Relaxed structures from a DFT study of CH adsorbed on Al-terminated Al3Ti(110)

They can include metastable forms and reference structures, such as a clean host or a free molecule. Learned potentials proposed many of the starting structures, and made any amorphous part.

A slab (Al66CHTi18), relaxed in rev-vdW-DF2 with the first 48 atoms held:
86
Lattice="10.842 0 0 -2.7105 12.9145 0 0 0 22.5" pbc="T T F"
Al 1.355 2.152 6
Al 4.066 2.152 6
Al 6.776 2.152 6
Al 9.487 2.152 6
Al -1.355 6.457 6
Al 1.355 6.457 6
Al 4.066 6.457 6
Al 6.776 6.457 6
Al -1.355 10.762 6
Al 1.355 10.762 6
Al 4.066 10.762 6
Al 6.776 10.762 6
Al 0 0 7.355
Ti 2.711 0 7.355
Al 5.421 0 7.355
Ti 8.132 0 7.355
Ti 0 4.305 7.355
Al 2.71 4.305 7.355
Ti 5.421 4.305 7.355
Al 8.132 4.305 7.355
Al 0 8.61 7.355
Ti 2.711 8.61 7.355
Al 5.421 8.61 7.355
Ti 8.131 8.61 7.355
Al 1.355 2.152 8.71
Al 4.066 2.152 8.71
Al 6.776 2.152 8.71
Al 9.487 2.152 8.71
Al -1.355 6.457 8.71
Al 1.355 6.457 8.71
Al 4.066 6.457 8.71
Al 6.776 6.457 8.71
Al -1.355 10.762 8.71
Al 1.355 10.762 8.71
Al 4.066 10.762 8.71
Al 6.776 10.762 8.71
Ti 0 0 10.066
Al 2.711 0 10.066
Ti 5.421 0 10.066
Al 8.132 0 10.066
Al 0 4.305 10.066
Ti 2.71 4.305 10.066
Al 5.421 4.305 10.066
Ti 8.132 4.305 10.066
Ti 0 8.61 10.066
Al 2.711 8.61 10.066
Ti 5.421 8.61 10.066
Al 8.131 8.61 10.066
Al 1.353 2.154 11.44
Al 4.067 2.153 11.44
Al 6.78 2.152 11.396
Al 9.483 2.152 11.397
Al -1.357 6.459 11.406
Al 1.353 6.457 11.408
Al 4.066 6.454 11.407
Al 6.777 6.454 11.405
Al -1.356 10.746 11.405
Al 1.356 10.745 11.405
Al 4.062 10.769 11.415
Al 6.78 10.769 11.414
Ti -0.005 4.294 12.779
Ti 5.422 4.295 12.779
Ti 2.711 8.591 12.793
Ti 8.127 8.599 12.782
Ti 5.42 12.906 12.772
Al 2.708 4.34 12.882
Al 2.74 12.871 12.891
Al 8.098 12.872 12.889
Ti 2.708 0.078 12.967
Al 8.13 4.302 12.952
Al -0.004 8.589 12.962
Al 5.421 8.582 12.974
Al 6.809 2.127 14.046
Al 9.449 2.126 14.046
Al 1.343 6.447 14.07
Al 4.073 6.442 14.068
Al 6.779 6.445 14.064
Al 9.478 6.449 14.063
Al -1.367 10.723 14.061
Al 1.364 10.723 14.062
Al 4.066 10.731 14.073
Al 6.77 10.731 14.072
Al 1.241 2.358 14.194
Al 4.175 2.359 14.196
C 2.708 1.161 14.733
H 2.708 0.725 15.743

A slab (Al66CHTi18), relaxed in rev-vdW-DF2 with the first 48 atoms held:
86
Lattice="10.842 0 0 -2.7105 12.9145 0 0 0 22.5" pbc="T T F"
Al 1.355 2.152 6
Al 4.066 2.152 6
Al 6.776 2.152 6
Al 9.487 2.152 6
Al -1.355 6.457 6
Al 1.355 6.457 6
Al 4.066 6.457 6
Al 6.776 6.457 6
Al -1.355 10.762 6
Al 1.355 10.762 6
Al 4.066 10.762 6
Al 6.776 10.762 6
Al 0 0 7.355
Ti 2.711 0 7.355
Al 5.421 0 7.355
Ti 8.132 0 7.355
Ti 0 4.305 7.355
Al 2.71 4.305 7.355
Ti 5.421 4.305 7.355
Al 8.132 4.305 7.355
Al 0 8.61 7.355
Ti 2.711 8.61 7.355
Al 5.421 8.61 7.355
Ti 8.131 8.61 7.355
Al 1.355 2.152 8.71
Al 4.066 2.152 8.71
Al 6.776 2.152 8.71
Al 9.487 2.152 8.71
Al -1.355 6.457 8.71
Al 1.355 6.457 8.71
Al 4.066 6.457 8.71
Al 6.776 6.457 8.71
Al -1.355 10.762 8.71
Al 1.355 10.762 8.71
Al 4.066 10.762 8.71
Al 6.776 10.762 8.71
Ti 0 0 10.066
Al 2.711 0 10.066
Ti 5.421 0 10.066
Al 8.132 0 10.066
Al 0 4.305 10.066
Ti 2.71 4.305 10.066
Al 5.421 4.305 10.066
Ti 8.132 4.305 10.066
Ti 0 8.61 10.066
Al 2.711 8.61 10.066
Ti 5.421 8.61 10.066
Al 8.131 8.61 10.066
Al 1.346 2.144 11.409
Al 4.055 2.152 11.408
Al 6.77 2.153 11.409
Al 9.484 2.161 11.412
Al 1.363 6.437 11.396
Al 4.068 6.447 11.392
Al 6.767 6.458 11.411
Al 9.479 6.458 11.4
Al -1.365 10.764 11.401
Al 1.362 10.781 11.396
Al 4.069 10.768 11.395
Al 6.769 10.762 11.412
Ti 8.135 0.015 12.774
Ti 0 4.338 12.799
Ti 5.422 4.288 12.773
Al -0.153 8.61 12.788
Ti 8.068 8.61 12.769
Ti -0.002 12.885 12.801
Ti 2.637 8.609 12.854
Al -0.004 0.019 12.965
Al 5.433 0.025 12.958
Al 2.722 4.276 12.958
Al 8.129 4.286 12.962
Al 5.389 8.612 12.986
Al 4.095 6.383 14.035
Al 4.095 10.836 14.039
Al 4.071 2.133 14.067
Al 1.361 2.161 14.068
Al 6.785 2.154 14.069
Al 9.496 2.159 14.068
Al 9.437 6.434 14.054
Al 1.357 6.466 14.095
Al 6.762 6.454 14.057
Al -1.405 10.783 14.054
Al 1.355 10.753 14.098
Al 6.764 10.768 14.06
C 1.246 8.61 14.323
H 0.76 8.608 15.312
